Relaxed point defects in GeZn15Te16 (I-43m)

Each is one defect in a periodic cell, named by the atoms that it adds and removes. Nearby atoms may have rearranged, and its site needn't be the most stable one. Unless it was free, the lattice is the bulk crystal's, which may come from another functional.

One Te vacancy (Ge2Te31Zn30, charge +2), relaxed in r2SCAN+rVV10:
63
Lattice="0 0 -12.2378 0 12.2378 0 12.2378 0 0" pbc="T T T"
Zn 6.147 6.148 -12.235
Ge 0.241 0.242 -11.996
Te 10.72 4.568 -10.781
Te 4.568 10.721 -10.781
Te 10.712 10.714 -10.807
Te 7.651 1.494 -10.747
Te 1.492 7.652 -10.746
Te 7.668 7.669 -10.719
Te 4.628 4.628 -10.644
Zn 6.2 3.037 -9.203
Zn 9.234 6.145 -9.248
Zn 3.036 6.199 -9.203
Zn 6.145 9.237 -9.248
Zn 12.216 9.176 -9.233
Zn 9.175 12.218 -9.233
Zn 11.916 3.423 -8.816
Zn 3.422 11.916 -8.816
Te 7.864 4.472 -7.767
Te 4.469 7.867 -7.768
Te 10.719 1.458 -7.672
Te 10.724 7.646 -7.681
Te 1.457 10.72 -7.671
Te 7.646 10.725 -7.681
Te 4.628 1.595 -7.612
Te 1.595 4.628 -7.611
Ge 5.997 5.999 -6.24
Zn 9.148 9.149 -6.174
Zn 6.148 0.005 -6.09
Zn 9.235 2.991 -6.094
Zn 0.005 6.149 -6.09
Zn 2.99 9.236 -6.093
Zn 12.223 12.226 -6.09
Zn 3.037 3.036 -6.039
Te 1.492 1.493 -4.589
Te 7.669 1.521 -4.569
Te 10.725 4.558 -4.592
Te 7.627 7.628 -4.611
Te 1.52 7.671 -4.567
Te 4.557 10.726 -4.592
Te 10.669 10.672 -4.636
Te 4.471 4.471 -4.372
Zn 12.217 3.006 -3.062
Zn 9.149 6.066 -3.09
Zn 6.064 9.15 -3.089
Zn 12.16 9.16 -3.08
Zn 3.005 12.219 -3.062
Zn 9.158 12.162 -3.08
Zn 6.146 2.991 -3.002
Zn 2.99 6.145 -3.001
Te 10.67 7.603 -1.567
Te 7.602 10.671 -1.568
Te 10.713 1.432 -1.525
Te 4.567 1.458 -1.518
Te 1.456 4.569 -1.517
Te 7.646 4.559 -1.513
Te 4.557 7.647 -1.513
Te 1.431 10.714 -1.525
Zn 3.421 3.423 -0.323
Zn 9.158 9.158 -0.076
Zn 9.176 3.007 -0.021
Zn 12.223 6.15 -0.013
Zn 3.006 9.177 -0.02
Zn 6.149 12.226 -0.015

One Te vacancy (Ge2Te31Zn30, charge -2), loosely relaxed in r2SCAN+rVV10:
63
Lattice="0 0 -12.2378 0 12.2378 0 12.2378 0 0" pbc="T T T"
Zn 9.229 9.208 -12.227
Zn 2.838 2.586 -11.452
Ge 0.68 0.877 -11.114
Te 10.66 4.644 -10.751
Te 1.48 7.655 -10.761
Te 4.574 10.715 -10.818
Te 7.65 1.498 -10.746
Te 4.569 4.551 -10.68
Te 7.619 7.664 -10.731
Te 10.734 10.77 -10.739
Zn 2.976 0.398 -9.804
Zn 0.115 2.849 -9.645
Zn 6.155 3.042 -9.176
Zn 2.99 6.113 -9.212
Zn 9.213 6.185 -9.213
Zn 12.224 9.249 -9.214
Zn 6.095 9.266 -9.248
Zn 9.197 12.21 -9.184
Te 1.55 10.91 -7.858
Te 4.536 1.499 -7.75
Te 1.452 4.489 -7.783
Te 4.419 7.851 -7.807
Te 10.735 1.55 -7.718
Te 7.834 4.486 -7.725
Te 10.744 7.665 -7.653
Te 7.621 10.718 -7.654
Zn 12.222 0.007 -6.2
Zn 2.976 2.999 -6.189
Ge 5.971 6.022 -6.214
Zn 0.04 6.055 -6.168
Zn 2.973 9.339 -6.198
Zn 6.087 0.038 -6.136
Zn 9.266 2.992 -6.081
Zn 9.186 9.195 -6.147
Te 1.487 1.485 -4.588
Te 7.652 1.511 -4.551
Te 10.756 4.559 -4.559
Te 1.567 7.605 -4.645
Te 7.663 7.638 -4.601
Te 4.562 10.729 -4.603
Te 10.738 10.696 -4.626
Te 4.417 4.391 -4.43
Zn 9.187 6.082 -3.054
Zn 0.095 9.178 -3.086
Zn 6.096 9.175 -3.084
Zn 9.302 0.032 -3.004
Zn 0.012 3.024 -2.953
Zn 3.016 12.189 -2.987
Zn 6.045 2.944 -2.945
Zn 2.974 6.015 -2.934
Te 4.571 7.612 -1.554
Te 10.714 7.653 -1.583
Te 7.682 10.688 -1.586
Te 7.619 4.551 -1.547
Te 1.443 10.736 -1.503
Te 4.476 1.502 -1.396
Te 10.837 1.47 -1.373
Te 1.564 4.415 -1.318
Zn 12.217 6.094 -0.056
Zn 2.996 9.202 -0.097
Zn 6.135 12.207 -0.073
Zn 9.208 3.043 -0.037
Zn 6.095 6.086 -0.003

One Te vacancy (Ge2Te31Zn30, charge +1, atomic moments summing to 0.3 μB), relaxed in r2SCAN+rVV10:
63
Lattice="0 0 -12.2378 0 12.2378 0 12.2378 0 0" pbc="T T T"
Zn 6.134 6.136 -12.225
Ge 0.289 0.289 -11.949
Te 7.65 1.488 -10.751
Te 10.736 4.551 -10.762
Te 1.487 7.651 -10.751
Te 4.551 10.736 -10.762
Te 10.717 10.718 -10.772
Te 4.61 4.609 -10.655
Te 7.666 7.668 -10.708
Zn 6.188 3.036 -9.204
Zn 9.253 6.135 -9.243
Zn 3.037 6.188 -9.206
Zn 12.217 9.181 -9.217
Zn 6.134 9.255 -9.243
Zn 9.181 12.217 -9.217
Zn 12.131 3.222 -9.018
Zn 3.216 12.131 -9.023
Te 7.867 4.465 -7.773
Te 4.463 7.87 -7.775
Te 10.736 1.477 -7.688
Te 10.726 7.647 -7.668
Te 1.476 10.737 -7.688
Te 7.647 10.727 -7.668
Te 4.61 1.584 -7.631
Te 1.587 4.612 -7.627
Ge 5.988 5.991 -6.249
Zn 9.156 9.158 -6.159
Zn 6.134 0.013 -6.104
Zn 3.037 3.034 -6.052
Zn 9.253 2.995 -6.104
Zn 0.012 6.135 -6.104
Zn 2.993 9.255 -6.104
Zn 12.219 12.221 -6.115
Te 1.487 1.488 -4.589
Te 7.665 1.531 -4.573
Te 10.726 4.571 -4.592
Te 7.624 7.625 -4.614
Te 1.529 7.667 -4.571
Te 4.569 10.727 -4.592
Te 10.68 10.682 -4.622
Te 4.464 4.465 -4.37
Zn 12.217 3.022 -3.058
Zn 9.157 6.08 -3.081
Zn 6.078 9.158 -3.081
Zn 12.188 9.174 -3.065
Zn 3.021 12.218 -3.057
Zn 9.171 12.19 -3.067
Zn 6.134 2.996 -2.984
Zn 2.994 6.135 -2.984
Te 10.68 7.618 -1.557
Te 7.615 10.681 -1.558
Te 4.551 1.477 -1.503
Te 10.717 1.465 -1.521
Te 1.476 4.551 -1.502
Te 7.646 4.572 -1.512
Te 4.57 7.647 -1.512
Te 1.465 10.719 -1.519
Zn 3.214 3.214 -0.105
Zn 9.181 3.022 -0.022
Zn 12.219 6.124 -0.019
Zn 3.022 9.181 -0.021
Zn 9.171 9.173 -0.049
Zn 6.123 12.22 -0.019

One Te vacancy (Ge2Te31Zn30, charge -3, atomic moments summing to 0.5 μB), relaxed in r2SCAN+rVV10:
63
Lattice="0 0 -12.2378 0 12.2378 0 12.2378 0 0" pbc="T T T"
Zn 6.097 6.093 -12.217
Zn 2.867 2.862 -12.144
Zn 9.231 9.244 -12.146
Te 7.628 1.476 -10.764
Te 4.542 4.548 -10.766
Te 10.692 4.556 -10.76
Te 1.472 7.628 -10.763
Te 4.554 10.685 -10.751
Te 10.801 10.798 -10.774
Ge 1.523 1.533 -10.715
Te 7.641 7.634 -10.725
Zn 2.835 0.07 -9.396
Zn 0.072 2.845 -9.382
Zn 9.231 6.104 -9.264
Zn 6.112 9.222 -9.262
Zn 6.069 2.998 -9.25
Zn 2.991 6.07 -9.245
Zn 12.157 9.204 -9.234
Zn 9.208 12.158 -9.234
Te 7.797 4.426 -7.82
Te 4.418 7.796 -7.815
Te 4.529 1.475 -7.714
Te 10.684 1.488 -7.673
Te 1.474 4.533 -7.703
Te 10.691 7.618 -7.667
Te 1.483 10.687 -7.675
Te 7.621 10.692 -7.666
Zn 6.093 0.03 -6.158
Zn 2.986 2.986 -6.171
Ge 6.015 6.012 -6.242
Zn 12.179 12.184 -6.154
Zn 9.221 2.994 -6.126
Zn 0.025 6.097 -6.147
Zn 2.983 9.226 -6.121
Zn 9.186 9.183 -6.143
Te 1.468 1.468 -4.607
Te 7.639 1.517 -4.6
Te 10.692 4.582 -4.619
Te 1.51 7.641 -4.599
Te 7.658 7.652 -4.579
Te 4.585 10.697 -4.617
Te 10.681 10.684 -4.559
Te 4.426 4.435 -4.456
Zn 9.236 0.089 -2.99
Zn 6.11 2.999 -3.022
Zn 12.16 3.008 -3.033
Zn 2.979 6.113 -3.017
Zn 9.191 6.099 -3.048
Zn 0.077 9.233 -2.99
Zn 6.108 9.191 -3.047
Zn 2.999 12.151 -3.033
Te 4.553 1.495 -1.555
Te 4.584 7.614 -1.551
Te 1.493 4.548 -1.543
Te 7.624 4.579 -1.544
Te 10.682 7.672 -1.538
Te 7.663 10.697 -1.541
Te 10.799 1.467 -1.439
Te 1.466 10.787 -1.436
Zn 9.207 3.007 -0.084
Zn 3.012 9.193 -0.086
Zn 12.195 6.074 -0.047
Zn 6.067 12.198 -0.042

One Zn vacancy (Ge2Te32Zn29, charge -2), relaxed in r2SCAN+rVV10:
63
Lattice="0 0 -12.2378 0 12.2378 0 12.2378 0 0" pbc="T T T"
Zn 9.137 3.126 -12.209
Zn 6.035 6.04 -12.166
Zn 3.125 9.142 -12.209
Zn 9.16 9.162 -12.199
Te 1.602 1.605 -10.816
Te 4.471 4.476 -10.809
Te 7.643 1.512 -10.727
Te 10.751 4.6 -10.726
Te 1.511 7.646 -10.729
Te 7.611 7.613 -10.712
Te 4.598 10.755 -10.725
Te 10.573 10.573 -10.483
Zn 6.065 3.118 -9.274
Zn 3.116 6.07 -9.271
Zn 2.984 0.062 -9.237
Zn 0.06 2.987 -9.238
Zn 9.238 6.134 -9.227
Zn 6.133 9.24 -9.227
Zn 9.13 0.046 -9.115
Zn 0.046 9.131 -9.114
Te 7.82 4.45 -7.79
Te 4.448 7.825 -7.789
Te 4.576 1.547 -7.674
Te 1.543 4.58 -7.674
Te 10.744 1.521 -7.643
Te 10.712 7.63 -7.621
Te 1.52 10.745 -7.641
Te 7.627 10.715 -7.621
Ge 6.03 6.033 -6.211
Zn 0.01 0.012 -6.096
Zn 6.085 0.018 -6.139
Zn 3.043 3.047 -6.101
Zn 9.239 3.026 -6.102
Zn 0.016 6.091 -6.138
Zn 3.023 9.241 -6.097
Zn 9.199 9.201 -6.112
Te 1.518 1.526 -4.558
Te 7.632 1.536 -4.618
Te 10.704 4.62 -4.602
Te 1.532 7.634 -4.614
Te 7.675 7.678 -4.564
Te 4.615 10.71 -4.599
Te 10.717 10.72 -4.563
Te 4.478 4.479 -4.4
Zn 9.177 0.05 -3.057
Zn 0.047 9.181 -3.056
Zn 3.218 0.094 -3.047
Zn 6.105 2.943 -2.951
Zn 0.083 3.227 -3.048
Zn 2.942 6.104 -2.95
Zn 9.19 6.124 -3.025
Zn 6.121 9.193 -3.026
Te 10.621 1.744 -1.646
Te 1.74 10.625 -1.645
Te 7.619 4.617 -1.527
Te 4.613 7.622 -1.528
Te 10.714 7.681 -1.521
Te 7.679 10.716 -1.523
Te 4.53 1.607 -1.413
Te 1.602 4.532 -1.414
Zn 6.088 0.042 -0.083
Zn 0.039 6.09 -0.082
Ge 12.167 12.17 -0.032

One interstitial Te atom (Ge2Te33Zn30, charge -2), loosely relaxed in r2SCAN+rVV10:
65
Lattice="0 0 -12.2378 0 12.2378 0 12.2378 0 0" pbc="T T T"
Zn 9.274 2.998 -12.228
Zn 6.161 6.036 -12.227
Zn 9.243 9.021 -12.211
Zn 3.157 9.082 -12.234
Te 7.698 1.327 -10.95
Te 10.859 4.604 -10.873
Te 1.597 1.47 -10.762
Te 1.536 7.59 -10.807
Te 4.64 10.698 -10.804
Te 4.636 4.538 -10.672
Te 7.659 7.536 -10.667
Te 10.646 10.494 -10.565
Zn 9.188 0.028 -9.252
Zn 12.217 3.014 -9.299
Zn 3.044 6.087 -9.252
Zn 6.189 9.222 -9.293
Zn 0.022 9.007 -9.183
Zn 3.129 12.2 -9.242
Te 8.553 3.627 -8.709
Zn 5.967 3.674 -8.517
Zn 8.507 6.211 -8.492
Te 4.426 7.876 -7.899
Te 1.55 10.645 -7.751
Te 10.898 1.338 -7.67
Te 4.622 1.52 -7.693
Te 1.545 4.523 -7.716
Te 10.67 7.536 -7.662
Te 7.686 10.7 -7.693
Te 6.818 5.328 -6.638
Zn 9.187 3.027 -6.274
Zn 3.031 2.962 -6.174
Zn -0.001 6.039 -6.18
Zn 3.028 9.213 -6.165
Zn 9.281 9.213 -6.182
Zn 0.109 12.101 -6.172
Zn 6.143 12.208 -6.183
Ge 5.283 6.927 -5.341
Te 7.683 1.489 -4.683
Te 10.689 4.55 -4.68
Te 1.558 7.561 -4.671
Te 1.54 1.431 -4.638
Te 4.64 10.678 -4.643
Te 10.801 10.674 -4.612
Te 4.38 4.3 -4.365
Te 7.846 7.865 -4.428
Zn 0.057 3.074 -3.203
Zn 3.158 0.006 -3.136
Zn 6.215 2.981 -3.057
Zn 9.214 6.069 -3.069
Zn 0.051 9.082 -3.127
Zn 9.213 12.204 -3.143
Zn 3.047 6.083 -3.026
Zn 6.143 9.213 -3.001
Te 10.675 1.642 -1.752
Te 1.77 10.515 -1.714
Te 4.673 1.441 -1.555
Te 1.602 4.478 -1.577
Te 10.794 7.574 -1.567
Te 7.786 10.608 -1.558
Te 7.693 4.544 -1.539
Te 4.657 7.568 -1.537
Ge 12.19 12.066 -0.158
Zn 0.11 6 -0.129
Zn 6.22 12.095 -0.138
Zn 3.164 2.985 -0.015

One interstitial Te atom (Ge2Te33Zn30, charge -1, atomic moments summing to 0.6 μB), loosely relaxed in r2SCAN+rVV10:
65
Lattice="0 0 -12.2378 0 12.2378 0 12.2378 0 0" pbc="T T T"
Zn 6.169 6.033 -12.23
Zn 9.245 9.025 -12.217
Zn 3.158 9.084 -12.233
Te 7.765 1.371 -10.897
Te 1.617 1.46 -10.786
Te 10.853 4.545 -10.847
Te 1.534 7.583 -10.8
Te 4.644 10.709 -10.801
Te 4.615 4.544 -10.697
Te 7.648 7.549 -10.663
Te 10.661 10.477 -10.572
Zn 0.044 3.006 -9.313
Zn 6.19 9.248 -9.293
Zn 9.215 12.219 -9.254
Zn 3.046 6.091 -9.243
Zn 0.02 9 -9.18
Zn 3.114 12.188 -9.247
Te 8.476 3.76 -8.7
Zn 5.861 3.605 -8.571
Zn 8.443 6.325 -8.426
Te 4.447 7.879 -7.887
Te 10.912 1.341 -7.722
Te 4.601 1.478 -7.678
Te 1.557 4.524 -7.706
Te 1.531 10.652 -7.744
Te 7.694 10.702 -7.693
Te 10.669 7.536 -7.649
Te 6.733 5.142 -6.599
Zn 9.283 2.943 -6.319
Zn 3.038 2.96 -6.16
Zn 0.002 6.033 -6.171
Zn 3.024 9.234 -6.165
Zn 9.281 9.222 -6.178
Zn 0.091 12.111 -6.154
Zn 6.157 12.195 -6.174
Ge 5.261 6.975 -5.347
Te 7.692 1.505 -4.715
Te 10.676 4.539 -4.704
Te 1.558 7.571 -4.676
Te 1.547 1.429 -4.636
Te 4.654 10.674 -4.633
Te 10.789 10.67 -4.603
Te 7.817 7.85 -4.458
Te 4.386 4.307 -4.344
Zn 0.065 3.086 -3.223
Zn 9.2 12.215 -3.172
Zn 6.236 2.972 -3.052
Zn 9.195 6.054 -3.091
Zn 0.051 9.084 -3.117
Zn 3.163 12.234 -3.125
Zn 3.046 6.117 -3.019
Zn 6.179 9.238 -2.977
Te 10.689 1.636 -1.799
Te 1.76 10.522 -1.699
Te 4.697 1.437 -1.557
Te 1.593 4.493 -1.583
Te 10.775 7.559 -1.578
Te 7.705 4.534 -1.531
Te 4.676 7.582 -1.536
Te 7.796 10.65 -1.532
Ge 12.182 12.073 -0.164
Zn 0.084 5.996 -0.106
Zn 6.239 12.141 -0.082
Zn 3.163 2.981 -0.049
Zn 9.315 2.976 -0.035

One interstitial Zn atom (Ge2Te32Zn31, charge +3, atomic moments summing to 0.7 μB), relaxed in r2SCAN+rVV10:
65
Lattice="0 0 -12.2378 0 12.2378 0 12.2378 0 0" pbc="T T T"
Zn 6.1 6.13 -12.233
Zn 3.097 9.159 -12.182
Te 7.589 1.424 -10.814
Te 10.82 4.621 -10.82
Te 1.604 1.55 -10.689
Te 4.59 4.61 -10.69
Te 1.533 7.641 -10.704
Te 7.628 7.637 -10.699
Te 10.664 10.609 -10.651
Te 4.613 10.698 -10.691
Zn 9.39 2.848 -9.398
Zn 9.291 6.209 -9.267
Zn 6.055 2.999 -9.238
Zn 0.093 3.085 -9.153
Zn 3.066 6.131 -9.161
Zn 6.14 9.18 -9.16
Zn 0.04 9.13 -9.126
Zn 3.122 12.222 -9.145
Zn 9.149 12.159 -9.147
Te 7.931 4.356 -7.885
Te 1.566 10.689 -7.673
Te 10.817 1.421 -7.62
Te 4.59 1.548 -7.627
Te 1.546 4.612 -7.626
Te 10.717 7.649 -7.629
Te 4.51 7.746 -7.63
Te 7.625 10.703 -7.623
Ge 6.117 5.994 -6.244
Zn 6.099 0.004 -6.108
Zn 3.068 3.078 -6.106
Zn 0.007 6.134 -6.104
Zn 9.158 9.161 -6.126
Zn 9.288 2.972 -6.032
Zn 3.021 9.224 -6.047
Zn 0.141 12.078 -6.02
Te 1.532 1.536 -4.6
Te 7.628 1.539 -4.601
Te 10.716 4.609 -4.59
Te 7.601 7.647 -4.591
Te 1.505 7.666 -4.572
Te 4.582 10.727 -4.577
Te 10.681 10.69 -4.597
Te 4.511 4.609 -4.491
Zn 3.096 0.058 -3.082
Zn 0.04 3.112 -3.108
Zn 6.141 3.078 -3.058
Zn 9.158 6.111 -3.078
Zn 6.074 9.178 -3.06
Zn 12.192 9.171 -3.069
Zn 9.139 12.223 -3.109
Zn 3.021 6.191 -3.014
Te 10.665 1.587 -1.628
Te 10.68 7.643 -1.551
Te 1.608 10.652 -1.588
Te 7.673 10.658 -1.58
Te 4.61 1.549 -1.541
Te 1.566 4.567 -1.549
Te 7.625 4.616 -1.534
Te 4.582 7.661 -1.51
Zn 0.142 6.224 -0.163
Zn 6.029 12.08 -0.162
Zn 9.151 3.093 -0.079
Zn 3.121 3.094 -0.016
Zn 9.139 9.129 -0.015
Ge 12.229 12.214 -0.023

One interstitial Ge atom (Ge3Te32Zn30, charge +4), relaxed in r2SCAN+rVV10:
65
Lattice="0 0 -12.2378 0 12.2378 0 12.2378 0 0" pbc="T T T"
Ge 0.003 0.026 -12.211
Zn 3.07 9.167 -12.169
Te 10.832 4.67 -10.857
Te 7.583 1.393 -10.842
Te 1.607 1.552 -10.687
Te 4.598 4.612 -10.69
Te 1.542 7.649 -10.681
Te 7.641 7.661 -10.708
Te 10.712 10.642 -10.736
Te 4.572 10.697 -10.677
Ge 9.344 2.931 -9.303
Zn 9.264 6.208 -9.257
Zn 6.067 3.002 -9.236
Zn 3.079 6.126 -9.156
Zn 6.137 9.191 -9.174
Zn 9.171 12.144 -9.159
Zn 0.093 3.103 -9.138
Zn 0.061 9.147 -9.124
Zn 3.115 12.197 -9.105
Te 7.786 4.494 -7.743
Te 4.494 7.777 -7.656
Te 10.835 1.38 -7.566
Te 4.598 1.546 -7.627
Te 1.553 4.623 -7.615
Te 10.712 7.659 -7.647
Te 1.526 10.72 -7.642
Te 7.631 10.7 -7.639
Zn 3.079 3.081 -6.113
Ge 6.051 6.09 -6.149
Zn 12.235 6.148 -6.092
Zn 3.009 9.236 -6.054
Zn 9.144 9.153 -6.142
Zn 6.108 12.233 -6.093
Zn 9.267 2.98 -6.029
Zn 0.136 12.085 -5.931
Te 7.642 1.528 -4.577
Te 1.544 1.557 -4.586
Te 10.714 4.593 -4.578
Te 1.508 7.679 -4.559
Te 4.553 10.738 -4.565
Te 10.66 10.672 -4.595
Te 4.494 4.582 -4.463
Te 7.606 7.696 -4.54
Zn 3.073 0.07 -3.068
Zn 0.061 3.114 -3.09
Zn 9.145 6.094 -3.082
Zn 12.152 9.158 -3.079
Zn 9.114 12.163 -3.096
Zn 6.139 3.064 -3.049
Zn 3.01 6.183 -3.004
Zn 6.041 9.2 -3.038
Te 10.712 1.501 -1.596
Te 10.661 7.641 -1.564
Te 4.575 1.563 -1.54
Te 1.528 4.596 -1.519
Te 7.631 4.598 -1.537
Te 4.552 7.673 -1.501
Te 1.496 10.714 -1.525
Te 7.612 10.687 -1.548
Zn 0.134 6.301 -0.151
Zn 9.168 3.075 -0.093
Zn 9.116 9.14 -0.073
Zn 5.95 12.102 -0.135
Zn 3.116 3.134 -0.04
Zn 6.108 6.145 -0.004

One interstitial Ge atom (Ge3Te32Zn30, charge +2), relaxed in r2SCAN+rVV10:
65
Lattice="0 0 -12.2378 0 12.2378 0 12.2378 0 0" pbc="T T T"
Zn 9.171 3.137 -12.23
Zn 9.11 9.109 -12.197
Zn 3.136 9.173 -12.231
Te 1.522 1.526 -10.766
Te 7.603 1.56 -10.804
Te 1.563 7.596 -10.807
Te 4.587 4.583 -10.688
Te 10.746 4.596 -10.72
Te 7.6 7.601 -10.686
Te 4.596 10.747 -10.72
Te 10.604 10.604 -10.519
Zn 3.063 0.039 -9.223
Zn 9.011 0.148 -9.197
Zn 0.035 3.064 -9.217
Zn 6.125 3.05 -9.199
Zn 3.055 6.121 -9.198
Zn 9.207 6.113 -9.24
Zn 0.148 9.009 -9.21
Zn 6.111 9.207 -9.237
Te 7.859 4.422 -7.766
Te 4.421 7.859 -7.764
Te 4.576 1.54 -7.667
Te 1.541 4.578 -7.665
Ge 10.667 10.643 -7.665
Te 10.722 1.53 -7.646
Te 10.706 7.601 -7.604
Te 1.528 10.722 -7.649
Te 7.599 10.706 -7.608
Ge 6.026 6.025 -6.269
Zn 6.084 0.06 -6.099
Zn 3.075 3.074 -6.121
Zn 0.062 6.085 -6.095
Zn 0.05 0.057 -6.01
Zn 9.217 3.025 -6.041
Zn 3.023 9.216 -6.04
Zn 9.094 9.105 -5.946
Te 7.625 1.54 -4.585
Te 1.562 1.562 -4.573
Te 10.717 4.63 -4.604
Te 1.538 7.628 -4.58
Te 4.628 10.718 -4.604
Te 7.593 7.594 -4.507
Te 10.706 10.709 -4.481
Te 4.508 4.509 -4.445
Zn 3.163 0.057 -3.114
Zn 0.057 3.165 -3.116
Zn 9.141 0.071 -3.019
Zn 6.15 3.053 -3.002
Zn 9.21 6.116 -3.011
Zn 3.054 6.15 -3.001
Zn 0.066 9.146 -3.017
Zn 6.116 9.212 -3.011
Te 10.653 1.734 -1.658
Te 1.729 10.657 -1.653
Te 4.605 1.542 -1.518
Te 1.543 4.604 -1.518
Te 7.647 4.616 -1.519
Te 4.617 7.648 -1.519
Te 10.708 7.686 -1.505
Te 7.686 10.71 -1.505
Ge 12.144 12.15 -0.148
Zn 3.084 3.084 -0.012
Zn 6.092 6.092 -0.001
Zn 12.215 6.098 -0.049
Zn 6.102 12.217 -0.046

One interstitial Ge atom (Ge3Te32Zn30, charge +3, atomic moments summing to 0.7 μB), relaxed in r2SCAN+rVV10:
65
Lattice="0 0 -12.2378 0 12.2378 0 12.2378 0 0" pbc="T T T"
Zn 3.074 9.172 -12.185
Te 7.578 1.385 -10.85
Te 10.843 4.689 -10.867
Te 1.621 1.565 -10.674
Te 4.602 4.612 -10.69
Te 7.621 7.643 -10.705
Te 1.54 7.666 -10.678
Te 10.667 10.597 -10.665
Te 4.567 10.699 -10.671
Ge 9.387 2.902 -9.335
Zn 9.277 6.205 -9.269
Zn 6.076 2.992 -9.246
Zn 3.072 6.128 -9.163
Zn 6.134 9.195 -9.173
Zn 0.125 3.093 -9.146
Zn 0.032 9.146 -9.112
Zn 9.166 12.127 -9.146
Zn 3.099 12.224 -9.112
Te 7.822 4.466 -7.772
Te 4.484 7.78 -7.66
Te 4.602 1.547 -7.626
Te 1.554 4.626 -7.611
Te 10.708 7.647 -7.627
Te 1.528 10.716 -7.64
Te 7.621 10.696 -7.618
Te 10.844 1.37 -7.548
Ge 6.058 6.074 -6.165
Zn 3.072 3.074 -6.111
Zn 0.001 6.143 -6.094
Zn 3.006 9.237 -6.052
Zn 9.15 9.157 -6.123
Zn 6.098 12.233 -6.099
Zn 9.277 2.967 -6.033
Zn 0.139 12.08 -5.921
Te 7.621 1.532 -4.594
Te 1.541 1.56 -4.571
Te 10.707 4.61 -4.592
Te 1.506 7.668 -4.569
Te 4.561 10.738 -4.571
Te 10.663 10.677 -4.575
Te 4.484 4.577 -4.459
Te 7.597 7.703 -4.534
Zn 3.076 0.053 -3.065
Zn 0.031 3.125 -3.091
Zn 9.149 6.114 -3.079
Zn 12.188 9.167 -3.07
Zn 9.113 12.206 -3.094
Zn 6.135 3.066 -3.044
Zn 3.007 6.185 -3.001
Zn 6.042 9.212 -3.026
Te 10.666 1.572 -1.64
Te 10.663 7.662 -1.561
Te 1.58 10.66 -1.578
Te 4.568 1.567 -1.539
Te 1.528 4.596 -1.522
Te 7.621 4.619 -1.54
Te 4.561 7.667 -1.5
Te 7.627 10.692 -1.543
Zn 0.139 6.315 -0.158
Zn 9.164 3.089 -0.109
Zn 5.946 12.099 -0.138
Zn 3.1 3.126 -0.014
Zn 6.098 6.139 -0.004
Zn 9.115 9.142 -0.029
Ge 12.228 12.23 -0.006

One interstitial Ge atom (Ge3Te32Zn30, charge +1, atomic moments summing to 0.6 μB), loosely relaxed in r2SCAN+rVV10:
65
Lattice="0 0 -12.2378 0 12.2378 0 12.2378 0 0" pbc="T T T"
Zn 9.154 9.153 -12.181
Te 1.503 1.508 -10.77
Te 7.626 1.558 -10.786
Te 10.742 4.594 -10.751
Te 1.563 7.619 -10.792
Te 4.593 10.745 -10.765
Te 4.583 4.584 -10.727
Te 7.62 7.628 -10.693
Te 10.568 10.562 -10.417
Zn 9.238 6.13 -9.261
Zn 6.105 9.239 -9.26
Zn 3.089 0.027 -9.232
Zn 0.011 3.07 -9.218
Zn 6.131 3.073 -9.22
Zn 3.063 6.121 -9.215
Zn 9.016 0.14 -9.121
Zn 0.177 9.037 -9.128
Te 7.841 4.475 -7.791
Te 4.481 7.814 -7.78
Te 4.556 1.596 -7.689
Te 10.72 1.572 -7.651
Te 1.566 4.56 -7.687
Te 1.624 10.726 -7.657
Te 10.818 7.477 -7.622
Te 7.437 10.814 -7.621
Ge 10.49 10.44 -7.507
Ge 6.035 6.016 -6.223
Zn 6.009 0.131 -6.088
Zn 3.028 3.042 -6.117
Zn 9.235 3.075 -6.074
Zn 0.128 6.036 -6.08
Zn 3.096 9.228 -6.066
Zn 12.228 12.198 -6.131
Zn 9.064 9.12 -5.987
Te 1.503 1.503 -4.62
Te 7.636 1.57 -4.605
Te 10.736 4.634 -4.586
Te 1.573 7.645 -4.595
Te 4.632 10.738 -4.57
Te 7.626 7.625 -4.498
Te 4.463 4.466 -4.433
Te 10.726 10.723 -4.43
Zn 3.117 0.064 -3.115
Zn 0.062 3.126 -3.125
Zn 9.138 0.081 -3.035
Zn 6.151 3.058 -3.011
Zn 9.242 6.14 -3.01
Zn 3.059 6.152 -3.006
Zn 0.073 9.139 -3.023
Zn 6.147 9.242 -3.006
Te 10.656 1.72 -1.644
Te 1.706 10.662 -1.634
Te 4.603 1.536 -1.531
Te 1.536 4.602 -1.532
Te 7.654 4.634 -1.535
Te 4.634 7.656 -1.535
Te 10.729 7.689 -1.489
Te 7.699 10.734 -1.493
Ge 12.086 12.099 -0.096
Zn 6.111 0.001 -0.036
Zn 3.066 3.065 -0.03
Zn 9.161 3.133 -0.007
Zn -0.001 6.102 -0.035
Zn 6.112 6.114 -0.001
Zn 3.13 9.162 -0.012
